Relaxed structures from a DFT study of a Ga dangling bond (backed by three N) near the interface of Al2SiO5 on GaN(0001)

They can include metastable forms and reference structures, such as a clean host or a free molecule. Learned potentials proposed many of the starting structures, and made any amorphous part.

A periodic cell (Al30Ga75H3N75O76Si15, charge +1), relaxed in HSE06:
274
Lattice="11.4785 0 0 -0.4415 11.47 0 0.5053 -0.5656 23.5528" pbc="T T T"
N 3.578 0.928 0.04
N 0.459 1.667 0.071
N 2.687 3.968 0.098
N 8.065 5.556 0.094
N 10.274 7.851 0.08
N 7.229 8.603 0.073
N 0.986 10.141 0.055
N 9.371 10.872 0.093
Ga 8.451 0.728 0.498
Ga 5.378 1.494 0.495
Ga 7.564 3.734 0.549
Ga 3.628 7.537 0.539
Ga 10.676 3.009 0.647
Ga 4.5 4.517 0.585
Ga 1.412 5.304 0.635
Ga 9.865 6.011 0.624
Ga 6.684 6.824 0.641
Ga 5.841 9.837 0.571
Ga 2.808 10.56 0.598
Ga 2.235 2.197 0.694
Ga 0.579 8.336 0.665
Ga 8.93 9.085 0.739
Ga -0.341 11.384 0.726
N 8.462 0.694 2.489
N 5.389 1.45 2.482
N 7.59 3.747 2.522
N 3.607 7.567 2.542
N 5.839 9.885 2.541
N 2.284 2.199 2.62
N 10.68 2.988 2.598
N 4.502 4.504 2.559
N 1.418 5.303 2.591
N 9.816 6.048 2.586
N 6.713 6.816 2.6
N 0.551 8.339 2.602
N 2.748 10.623 2.563
N -0.356 11.384 2.648
N 8.938 9.106 2.658
Ga 6.705 0.194 3.168
Ga 3.636 0.931 3.193
Ga 0.519 1.71 3.246
Ga 8.901 2.476 3.17
Ga 5.824 3.234 3.159
Ga 2.742 4.004 3.192
Ga 11.134 4.775 3.215
Ga 8.037 5.53 3.186
Ga 4.934 6.293 3.173
Ga 1.875 7.069 3.236
Ga 10.265 7.823 3.241
Ga 7.146 8.599 3.212
Ga 4.07 9.345 3.176
Ga 0.996 10.121 3.238
Ga 9.34 10.905 3.23
N 6.709 0.192 5.136
N 8.914 2.476 5.132
N 5.824 3.24 5.124
N 4.937 6.299 5.138
N 4.062 9.36 5.147
N 3.622 0.94 5.156
N 0.529 1.708 5.196
N 2.734 3.999 5.155
N 11.132 4.772 5.168
N 8.04 5.535 5.154
N 1.857 7.074 5.189
N 10.256 7.841 5.2
N 7.149 8.604 5.178
N 0.98 10.127 5.193
N 9.354 10.898 5.189
Ga 11.571 -0.075 5.814
Ga 8.468 0.707 5.78
Ga 5.38 1.467 5.771
Ga 2.304 2.22 5.801
Ga 10.678 2.989 5.78
Ga 7.586 3.746 5.76
Ga 4.5 4.518 5.765
Ga 1.424 5.279 5.79
Ga 9.808 6.046 5.78
Ga 6.696 6.806 5.764
Ga 3.634 7.577 5.791
Ga 0.547 8.351 5.83
Ga 8.914 9.109 5.802
Ga 5.815 9.879 5.782
Ga 2.748 10.63 5.812
N 8.479 0.712 7.738
N 5.37 1.474 7.724
N 10.685 2.992 7.735
N 7.588 3.748 7.719
N 4.493 4.521 7.723
N 1.425 5.284 7.741
N 9.821 6.056 7.741
N 6.69 6.808 7.728
N 3.633 7.574 7.742
N 5.808 9.882 7.749
N 11.565 -0.075 7.787
N 2.299 2.217 7.775
N 0.549 8.367 7.802
N 8.915 9.11 7.801
N 2.735 10.627 7.783
Ga 6.7 0.214 8.336
Ga 8.037 5.541 8.305
Ga 7.11 8.587 8.336
Ga 3.63 0.936 8.402
Ga 0.52 1.721 8.38
Ga 8.925 2.498 8.365
Ga 5.809 3.26 8.357
Ga 2.744 4.015 8.384
Ga 11.147 4.768 8.354
Ga 4.925 6.286 8.395
Ga 1.883 7.061 8.383
Ga 10.271 7.826 8.363
Ga 4.047 9.337 8.421
Ga 9.349 10.925 8.369
Ga 0.982 10.154 8.463
N 8.062 5.556 10.232
N 6.7 0.239 10.26
N 0.497 1.714 10.345
N 8.943 2.511 10.328
N 5.803 3.278 10.307
N 11.154 4.776 10.306
N 1.877 7.062 10.313
N 7.117 8.58 10.342
N 3.63 0.928 10.374
N 2.729 4.018 10.355
N 4.926 6.268 10.356
N 10.265 7.849 10.405
N 4.051 9.303 10.375
N 9.31 10.911 10.396
N 0.963 10.185 10.476
Ga 8.883 9.102 10.669
Ga 5.39 1.483 10.936
Ga 2.281 2.22 10.883
Ga 7.583 3.8 10.852
Ga 9.808 6.024 10.871
Ga 6.698 6.757 10.894
Ga 5.799 9.918 10.903
Ga 11.506 -0.031 11.042
Ga 8.413 0.754 10.952
Ga 10.695 3.02 10.976
Ga 4.482 4.513 11.045
Ga 1.423 5.309 10.959
Ga 0.602 8.345 10.956
Ga 3.623 7.526 11.113
Ga 2.801 10.609 11.104
O 5.934 10.389 12.608
O 2.225 2.091 12.741
O 7.575 3.82 12.7
O 9.791 5.671 12.706
O 6.875 6.408 12.672
O 1.044 8.191 12.734
O 8.338 1.072 12.816
O 5.454 1.822 12.796
O 11.089 0.379 12.878
O 11.102 3.16 12.876
O 4.151 4.154 12.911
O 1.176 5.456 12.853
O 3.577 7.042 12.879
O 3.253 10.453 12.869
Al 7.112 2.253 13.417
Al 0.611 1.78 13.519
Al 11.14 4.829 13.497
Al 8.198 5.405 13.512
Al 3.858 2.235 13.596
Al 9.505 0.15 13.839
Al 2.164 6.635 13.786
O 8.177 9.988 13.785
Si 6.478 10.053 14.044
Si 0.565 8.8 14.15
Al 6.368 7.023 14.277
O 10.476 8.846 14.264
Si 4.283 4.753 14.443
Si 2.858 10.794 14.375
O 1.331 10.175 14.47
O 3.444 0.894 14.64
O 8.144 7.027 14.607
O 5.959 8.633 14.567
O 5.574 5.582 14.822
Al 8.86 8.617 14.805
O 8.776 4.475 14.881
O 1.134 7.513 15.046
O 7.155 2.395 15.084
O 4.114 3.237 15.124
O 2.958 5.495 15.098
O 6.603 -0.331 15.161
O 0.77 1.709 15.187
O 11.205 5.237 15.264
O 9.695 0.707 15.42
O 3.595 10.287 15.809
Si 9.784 4.745 16.036
O 8.627 9.339 16.309
Al 0.113 6.748 16.43
Al 1.139 0.898 16.603
Si 6.734 2.428 16.582
Al 5.237 11.06 16.624
Al 3.745 2.37 16.73
O 5.38 1.486 16.811
O 10.107 3.363 16.862
O 0.831 10.643 16.892
Al 9.523 1.303 16.982
O 1.725 3.526 16.992
Al 2.763 5.016 16.975
O 9.722 6.105 16.959
O 6.617 3.871 17.231
O 2.768 1.007 17.305
O 11.179 8.216 17.28
O 1.473 6.196 17.418
Al 2.703 10.646 17.371
O 7.829 1.609 17.54
Al 11.688 3.253 17.738
O 4.019 3.862 17.726
O 3.901 6.588 17.697
O 6.719 6.759 17.737
O 6.571 10.117 17.746
Si 8.184 9.704 17.768
O 11.322 1.393 17.883
Si 0.428 9.445 17.929
O 9.41 -0.291 18.194
Al 8.44 6.71 18.218
O 2.05 9.05 18.155
O 4.26 10.785 18.18
Al 2.435 7.325 18.449
Si 5.328 6.88 18.524
Al 5.564 4.069 18.599
O 8.51 8.433 18.713
Al 10.775 0.134 19.249
O 11.302 4.111 19.192
Al 5.475 10.043 19.204
O 11.267 10.18 19.181
O 8.824 5.31 19.279
O 4.987 8.293 19.258
Al 7.542 1.721 19.403
O 9.154 2.552 19.504
O 6.191 2.799 19.643
O 5.379 5.572 19.553
Si 9.751 4.096 19.693
O 7.12 0.059 19.962
O 2.069 6.967 20.05
O 10.684 0.894 20.896
O 5.352 10.014 21.069
O 1.734 -0.371 21.316
O 1.408 2.574 21.328
O 10.114 3.827 21.319
O 2.316 4.731 21.322
O 9.384 7.302 21.318
O 7.643 1.957 21.358
O 4.598 2.62 21.424
O 6.346 7.487 21.365
O 2.919 9.042 21.383
O 8.031 9.826 21.352
Al 9.425 2.143 21.527
Si 6.229 2.927 21.523
O 6.681 4.47 21.508
Al 5.655 5.869 21.518
O 0.298 6.041 21.491
Si 2.401 6.362 21.5
O 4.041 6.681 21.513
Al 4.6 8.437 21.549
O 0.222 8.655 21.473
Si 6.756 10.786 21.478
Al 0.456 4.24 21.591
Al 7.92 8.12 21.735
Al 0.823 0.994 21.767
Al 3.041 3.212 21.805
Si 1.512 9.595 21.832
Si 10.869 7.323 21.876
H 4.03 0.364 22.575
H 8.533 5.005 22.629
H 9.883 10.223 22.629
N 7.173 -0.349 23.254
N 9.458 1.933 23.431
N 6.306 2.691 23.428
N 2.308 6.529 23.382
N 11.683 4.179 23.532
N 5.466 5.718 23.544
N 4.623 8.744 23.509

A periodic cell (Al30Ga75H3N75O76Si15, net moment 1 μB), relaxed in HSE06:
274
Lattice="11.4785 0 0 -0.4415 11.47 0 0.5053 -0.5656 23.5528" pbc="T T T"
N 3.583 0.929 0.038
N 0.464 1.667 0.066
N 2.692 3.968 0.099
N 8.071 5.556 0.085
N 10.279 7.851 0.075
N 7.233 8.605 0.06
N 0.991 10.141 0.051
N 9.376 10.874 0.084
Ga 8.455 0.73 0.496
Ga 5.382 1.496 0.497
Ga 7.57 3.735 0.548
Ga 3.634 7.539 0.542
Ga 10.681 3.007 0.65
Ga 4.505 4.518 0.587
Ga 1.417 5.303 0.64
Ga 9.869 6.011 0.624
Ga 6.689 6.825 0.635
Ga 5.845 9.837 0.568
Ga 2.814 10.56 0.599
Ga 2.239 2.196 0.697
Ga 0.583 8.336 0.665
Ga 8.933 9.086 0.732
Ga -0.336 11.384 0.723
N 8.467 0.695 2.48
N 5.394 1.45 2.479
N 7.595 3.746 2.517
N 3.613 7.567 2.539
N 5.844 9.886 2.532
N 2.289 2.198 2.619
N 10.686 2.986 2.595
N 4.507 4.504 2.558
N 1.424 5.302 2.59
N 9.821 6.046 2.579
N 6.719 6.815 2.59
N 0.558 8.338 2.596
N 8.943 9.106 2.646
N 2.755 10.623 2.56
N -0.349 11.384 2.64
Ga 6.712 0.193 3.169
Ga 3.642 0.93 3.198
Ga 8.906 2.474 3.174
Ga 5.831 3.234 3.163
Ga 2.748 4.003 3.198
Ga 11.139 4.774 3.219
Ga 8.042 5.531 3.188
Ga 4.942 6.294 3.177
Ga 1.881 7.069 3.24
Ga 10.271 7.823 3.239
Ga 7.152 8.599 3.21
Ga 4.078 9.346 3.181
Ga 1.001 10.12 3.241
Ga 9.346 10.904 3.228
Ga 0.524 1.708 3.251
N 6.716 0.19 5.13
N 8.92 2.474 5.13
N 5.831 3.238 5.122
N 8.045 5.535 5.147
N 4.945 6.299 5.136
N 4.071 9.359 5.145
N 3.629 0.938 5.156
N 0.535 1.705 5.195
N 2.741 3.998 5.156
N 11.139 4.77 5.165
N 1.865 7.072 5.185
N 10.264 7.838 5.184
N 7.155 8.602 5.162
N 0.986 10.127 5.188
N 9.361 10.899 5.173
Ga 11.572 -0.081 5.826
Ga 8.477 0.701 5.789
Ga 5.389 1.463 5.776
Ga 2.309 2.217 5.809
Ga 10.683 2.987 5.786
Ga 7.594 3.746 5.765
Ga 4.508 4.518 5.771
Ga 1.429 5.28 5.796
Ga 9.815 6.049 5.785
Ga 6.706 6.811 5.772
Ga 3.641 7.576 5.798
Ga 0.549 8.35 5.835
Ga 8.922 9.107 5.8
Ga 5.828 9.874 5.791
Ga 2.754 10.626 5.819
N 8.488 0.703 7.734
N 5.377 1.472 7.723
N 10.692 2.989 7.735
N 7.595 3.745 7.718
N 4.5 4.522 7.723
N 1.432 5.284 7.743
N 9.827 6.056 7.731
N 6.703 6.812 7.725
N 3.64 7.573 7.742
N 5.824 9.878 7.746
N 11.568 -0.084 7.787
N 2.303 2.214 7.777
N 0.555 8.366 7.791
N 8.926 9.106 7.755
N 2.745 10.624 7.784
Ga 6.711 0.207 8.341
Ga 8.046 5.544 8.308
Ga 3.637 0.932 8.405
Ga 0.52 1.708 8.387
Ga 8.931 2.486 8.367
Ga 5.817 3.257 8.359
Ga 2.75 4.014 8.388
Ga 11.147 4.772 8.356
Ga 4.941 6.292 8.398
Ga 1.884 7.067 8.388
Ga 10.261 7.842 8.39
Ga 7.154 8.595 8.376
Ga 4.067 9.336 8.426
Ga 9.346 10.887 8.41
Ga 0.986 10.148 8.468
N 8.068 5.554 10.233
N 6.706 0.238 10.264
N 0.504 1.707 10.35
N 8.945 2.51 10.327
N 5.808 3.274 10.307
N 11.161 4.767 10.306
N 1.892 7.063 10.319
N 7.141 8.583 10.327
N 3.635 0.926 10.375
N 2.736 4.015 10.356
N 4.937 6.266 10.355
N 10.292 7.831 10.352
N 4.064 9.307 10.378
N 9.309 10.901 10.375
N 0.973 10.18 10.48
Ga 7.591 3.802 10.849
Ga 8.436 0.735 10.942
Ga 5.399 1.476 10.934
Ga 2.284 2.215 10.882
Ga 9.821 6.044 10.858
Ga 6.717 6.785 10.885
Ga 5.836 9.899 10.9
Ga 11.483 -0.051 11.032
Ga 10.698 3.015 10.969
Ga 4.494 4.516 11.039
Ga 1.427 5.309 10.951
Ga 0.585 8.335 10.951
Ga 3.636 7.528 11.107
Ga 8.908 9.073 11.076
Ga 2.807 10.603 11.101
O 5.939 10.376 12.613
O 2.228 2.094 12.745
O 7.573 3.82 12.698
O 9.787 5.667 12.7
O 6.843 6.39 12.667
O 8.338 1.077 12.816
O 5.45 1.825 12.797
O 1.016 8.185 12.751
O 11.086 0.383 12.884
O 11.103 3.162 12.877
O 4.151 4.16 12.909
O 1.177 5.46 12.851
O 3.574 7.058 12.881
O 3.256 10.462 12.876
Al 7.11 2.254 13.41
Al 0.609 1.78 13.51
Al 11.139 4.833 13.481
Al 8.188 5.416 13.498
Al 3.858 2.243 13.596
Al 9.501 0.159 13.842
Al 2.149 6.662 13.771
O 8.143 10.037 13.896
Si 6.451 10.064 14.066
Si 0.552 8.812 14.166
Al 6.352 7.031 14.263
Si 4.27 4.767 14.437
O 10.477 8.863 14.361
Si 2.852 10.805 14.376
O 1.323 10.193 14.464
O 3.443 0.903 14.649
O 8.127 7.034 14.595
O 5.941 8.637 14.588
O 5.555 5.596 14.832
Al 8.837 8.624 14.812
O 8.746 4.485 14.881
O 7.125 2.392 15.082
O 4.094 3.253 15.127
O 2.945 5.51 15.093
O 1.136 7.529 15.066
O 6.535 -0.314 15.168
O 0.766 1.709 15.184
O 11.191 5.241 15.257
O 9.698 0.716 15.429
O 3.565 10.29 15.823
Si 9.766 4.751 16.022
Al 0.103 6.748 16.429
O 8.621 9.277 16.359
Al 5.635 -0.39 16.634
Al 1.098 0.85 16.578
Si 6.695 2.43 16.578
Al 3.67 2.388 16.729
O 5.333 1.504 16.825
O 10.1 3.36 16.837
O 0.797 10.604 16.889
Al 9.497 1.321 16.98
O 1.753 3.512 16.959
Al 2.769 5.029 16.956
O 9.707 6.105 16.954
O 6.602 3.875 17.23
O 2.721 0.991 17.303
O 1.468 6.184 17.415
O 11.171 8.175 17.352
Al 2.675 10.64 17.379
O 7.798 1.609 17.534
Al 11.697 3.241 17.685
O 4.004 3.873 17.736
O 3.896 6.6 17.696
O 6.714 6.762 17.749
Si 8.163 9.697 17.794
O 6.552 10.122 17.758
O 11.308 1.386 17.866
Si 0.41 9.43 17.956
O 9.387 -0.29 18.204
Al 8.438 6.718 18.221
O 2.037 9.049 18.178
O 4.233 10.79 18.194
Al 2.421 7.318 18.448
Si 5.321 6.885 18.529
Al 5.551 4.071 18.597
O 8.479 8.435 18.763
O 11.309 4.099 19.139
Al 10.76 0.145 19.241
Al 5.457 10.047 19.208
O 11.254 10.191 19.195
O 8.836 5.309 19.274
O 4.976 8.295 19.27
Al 7.539 1.728 19.395
O 9.159 2.547 19.479
O 6.191 2.808 19.645
O 5.37 5.573 19.555
Si 9.769 4.089 19.663
O 7.108 0.073 19.97
O 2.069 6.96 20.052
O 10.688 0.9 20.892
O 5.351 10.017 21.07
O 1.739 -0.372 21.314
O 1.415 2.573 21.327
O 10.139 3.819 21.29
O 2.321 4.73 21.326
O 9.389 7.305 21.315
O 8.031 9.834 21.348
O 7.655 1.975 21.351
O 4.604 2.622 21.424
O 6.349 7.489 21.359
O 2.921 9.04 21.377
Al 9.434 2.147 21.523
Si 6.235 2.934 21.52
O 6.686 4.477 21.507
Al 5.658 5.871 21.517
O 0.297 6.036 21.489
Si 2.406 6.36 21.503
O 4.044 6.681 21.512
Al 4.603 8.436 21.542
O 0.229 8.651 21.468
Si 6.754 10.79 21.477
Al 0.465 4.238 21.604
Al 7.924 8.125 21.721
Al 0.827 0.994 21.762
Al 3.047 3.211 21.807
Si 1.516 9.594 21.83
Si 10.873 7.32 21.874
H 4.035 0.365 22.573
H 8.538 5.006 22.62
H 9.888 10.227 22.62
N 7.176 -0.344 23.251
N 9.465 1.936 23.425
N 6.311 2.693 23.424
N 2.312 6.528 23.38
N 11.688 4.177 23.533
N 5.469 5.718 23.54
N 4.626 8.744 23.503

A periodic cell (Al30Ga75H3N75O76Si15, charge -1), relaxed in HSE06:
274
Lattice="11.4785 0 0 -0.4415 11.47 0 0.5053 -0.5656 23.5528" pbc="T T T"
N 3.586 0.929 0.032
N 7.236 8.606 0.046
N 0.996 10.14 0.044
N 0.466 1.667 0.056
N 2.694 3.967 0.093
N 8.074 5.556 0.075
N 10.283 7.851 0.068
N 9.38 10.875 0.074
Ga 8.459 0.731 0.492
Ga 5.384 1.499 0.496
Ga 7.572 3.736 0.543
Ga 3.638 7.54 0.539
Ga 10.683 3.006 0.645
Ga 4.508 4.519 0.586
Ga 1.419 5.302 0.637
Ga 9.872 6.011 0.619
Ga 6.693 6.827 0.627
Ga 5.848 9.836 0.561
Ga 2.819 10.56 0.596
Ga 2.241 2.196 0.693
Ga 0.586 8.336 0.66
Ga 8.934 9.086 0.723
Ga -0.333 11.384 0.717
N 8.472 0.695 2.471
N 5.397 1.451 2.474
N 7.599 3.745 2.509
N 3.617 7.567 2.531
N 5.848 9.886 2.522
N 2.293 2.198 2.614
N 10.69 2.986 2.587
N 4.511 4.504 2.552
N 1.429 5.301 2.583
N 9.826 6.045 2.57
N 6.723 6.815 2.579
N 0.564 8.338 2.588
N 8.948 9.105 2.634
N 2.76 10.623 2.553
N -0.344 11.384 2.63
Ga 6.716 0.192 3.167
Ga 3.646 0.93 3.199
Ga 8.911 2.474 3.173
Ga 5.835 3.234 3.164
Ga 2.752 4.003 3.2
Ga 11.143 4.773 3.218
Ga 8.045 5.531 3.185
Ga 4.947 6.295 3.178
Ga 1.887 7.069 3.239
Ga 10.275 7.823 3.235
Ga 7.157 8.599 3.207
Ga 4.083 9.345 3.182
Ga 1.006 10.12 3.239
Ga 9.351 10.903 3.225
Ga 0.528 1.707 3.251
N 6.72 0.189 5.121
N 8.926 2.474 5.122
N 5.836 3.237 5.118
N 8.049 5.533 5.135
N 4.95 6.299 5.131
N 4.076 9.358 5.14
N 3.634 0.937 5.152
N 0.541 1.704 5.189
N 2.746 3.997 5.154
N 11.146 4.768 5.158
N 1.873 7.07 5.178
N 10.271 7.837 5.172
N 7.16 8.602 5.15
N 0.994 10.127 5.178
N 9.367 10.899 5.162
Ga 11.578 -0.083 5.83
Ga 8.483 0.698 5.79
Ga 5.396 1.461 5.78
Ga 2.313 2.216 5.814
Ga 10.689 2.985 5.791
Ga 7.601 3.746 5.768
Ga 4.514 4.519 5.776
Ga 1.434 5.28 5.802
Ga 9.819 6.047 5.783
Ga 6.714 6.812 5.776
Ga 3.647 7.576 5.804
Ga 0.556 8.35 5.834
Ga 8.928 9.106 5.804
Ga 5.836 9.873 5.795
Ga 2.76 10.624 5.825
N 8.492 0.701 7.723
N 5.383 1.471 7.722
N 10.699 2.986 7.734
N 7.601 3.743 7.715
N 4.506 4.522 7.723
N 1.437 5.286 7.744
N 9.831 6.049 7.716
N 6.712 6.811 7.717
N 3.648 7.574 7.744
N 8.936 9.103 7.739
N 5.834 9.878 7.739
N 11.578 -0.088 7.778
N 2.308 2.213 7.777
N 0.569 8.367 7.776
N 2.755 10.622 7.784
Ga 6.721 0.203 8.345
Ga 8.054 5.545 8.312
Ga 3.643 0.93 8.41
Ga 0.523 1.699 8.397
Ga 8.936 2.479 8.372
Ga 5.825 3.256 8.363
Ga 2.755 4.014 8.393
Ga 11.149 4.773 8.363
Ga 4.955 6.295 8.405
Ga 1.888 7.074 8.399
Ga 10.269 7.841 8.399
Ga 7.175 8.596 8.404
Ga 4.083 9.337 8.437
Ga 9.351 10.877 8.431
Ga 0.991 10.143 8.475
N 8.073 5.553 10.233
N 6.712 0.238 10.265
N 8.945 2.516 10.327
N 5.813 3.271 10.307
N 11.168 4.755 10.309
N 1.908 7.065 10.329
N 10.333 7.798 10.313
N 7.144 8.58 10.321
N 3.641 0.926 10.377
N 0.515 1.7 10.356
N 2.743 4.013 10.359
N 4.946 6.262 10.356
N 4.075 9.313 10.387
N 9.317 10.921 10.353
N 0.984 10.175 10.483
Ga 8.457 0.721 10.934
Ga 5.408 1.47 10.934
Ga 2.289 2.212 10.885
Ga 7.598 3.806 10.85
Ga 1.43 5.312 10.945
Ga 9.83 6.056 10.854
Ga 6.734 6.807 10.887
Ga 5.871 9.886 10.906
Ga 11.467 -0.072 11.034
Ga 10.703 3.006 10.965
Ga 4.503 4.518 11.037
Ga 0.572 8.328 10.959
Ga 3.651 7.529 11.105
Ga 2.813 10.599 11.104
Ga 8.958 9.032 11.362
O 5.945 10.378 12.623
O 7.572 3.816 12.7
O 9.781 5.65 12.697
O 6.809 6.362 12.666
O 8.343 1.081 12.815
O 5.449 1.825 12.798
O 2.237 2.093 12.751
O 0.997 8.185 12.778
O 11.094 0.39 12.894
O 11.112 3.163 12.88
O 4.153 4.164 12.911
O 1.178 5.469 12.851
O 3.574 7.07 12.887
O 3.256 10.478 12.887
Al 7.113 2.251 13.405
Al 0.613 1.781 13.508
Al 11.14 4.836 13.471
Al 8.179 5.421 13.491
Al 3.864 2.248 13.598
Al 9.503 0.16 13.838
Al 2.138 6.686 13.763
O 8.106 10.09 14.02
Si 6.426 10.075 14.088
Si 0.548 8.824 14.195
Al 6.335 7.035 14.251
Si 4.26 4.777 14.435
Si 2.848 10.818 14.385
O 10.495 8.863 14.505
O 1.317 10.214 14.47
O 8.107 7.027 14.586
O 5.92 8.638 14.597
O 3.451 0.915 14.669
O 5.535 5.61 14.849
Al 8.819 8.622 14.794
O 8.723 4.488 14.885
O 7.107 2.385 15.082
O 4.084 3.263 15.13
O 2.931 5.514 15.09
O 1.157 7.544 15.091
O 6.461 -0.298 15.171
O 0.775 1.716 15.185
O 11.179 5.251 15.252
O 9.715 0.73 15.427
O 3.537 10.291 15.843
Si 9.753 4.76 16.013
Al 0.093 6.759 16.425
O 8.592 9.177 16.394
Al 5.596 -0.377 16.646
Al 1.068 0.822 16.565
Si 6.671 2.43 16.574
Al 3.626 2.393 16.721
O 5.305 1.515 16.843
O 10.093 3.365 16.827
O 1.759 3.506 16.944
Al 2.764 5.034 16.94
O 0.767 10.581 16.898
Al 9.481 1.333 16.969
O 9.695 6.11 16.95
O 6.59 3.875 17.229
O 2.687 0.982 17.307
O 1.459 6.176 17.413
O 11.168 8.143 17.42
Al 2.651 10.638 17.394
O 7.782 1.609 17.529
Al 11.695 3.236 17.659
O 3.989 3.877 17.738
O 3.887 6.61 17.699
O 6.705 6.765 17.757
Si 8.142 9.678 17.802
O 6.533 10.123 17.762
O 11.29 1.384 17.858
Si 0.395 9.421 17.984
O 9.373 -0.303 18.192
Al 8.433 6.731 18.216
O 2.026 9.052 18.201
O 4.211 10.795 18.213
Al 2.403 7.313 18.445
Si 5.311 6.887 18.532
Al 5.536 4.07 18.591
O 8.447 8.438 18.809
O 11.31 4.091 19.119
Al 10.74 0.149 19.229
Al 5.446 10.049 19.209
O 11.242 10.199 19.214
O 8.84 5.312 19.268
O 4.968 8.295 19.285
Al 7.533 1.733 19.387
O 9.155 2.547 19.465
O 6.187 2.814 19.644
Si 9.772 4.089 19.646
O 5.359 5.571 19.555
O 7.105 0.081 19.97
O 2.068 6.956 20.053
O 10.684 0.903 20.884
O 5.353 10.021 21.071
O 1.743 -0.372 21.31
O 7.657 1.982 21.345
O 1.417 2.572 21.319
O 10.143 3.817 21.275
O 2.322 4.728 21.322
O 9.393 7.308 21.31
O 8.034 9.844 21.347
O 4.604 2.623 21.42
O 6.352 7.488 21.351
O 2.926 9.043 21.368
Al 9.435 2.15 21.516
Si 6.236 2.937 21.514
O 6.69 4.479 21.502
Al 5.66 5.871 21.512
O 0.29 6.03 21.48
Si 2.413 6.358 21.501
O 4.046 6.68 21.508
Al 4.607 8.435 21.528
O 0.237 8.647 21.461
Si 6.755 10.797 21.474
Al 0.465 4.237 21.599
Al 7.927 8.131 21.702
Al 0.826 0.992 21.753
Al 3.046 3.21 21.804
Si 1.521 9.594 21.824
Si 10.877 7.319 21.868
H 4.039 0.365 22.567
H 8.541 5.006 22.61
H 9.889 10.229 22.61
N 7.177 -0.339 23.247
N 9.467 1.938 23.417
N 6.312 2.694 23.417
N 2.314 6.527 23.373
N 11.691 4.176 23.525
N 5.472 5.718 23.532
N 4.63 8.743 23.493
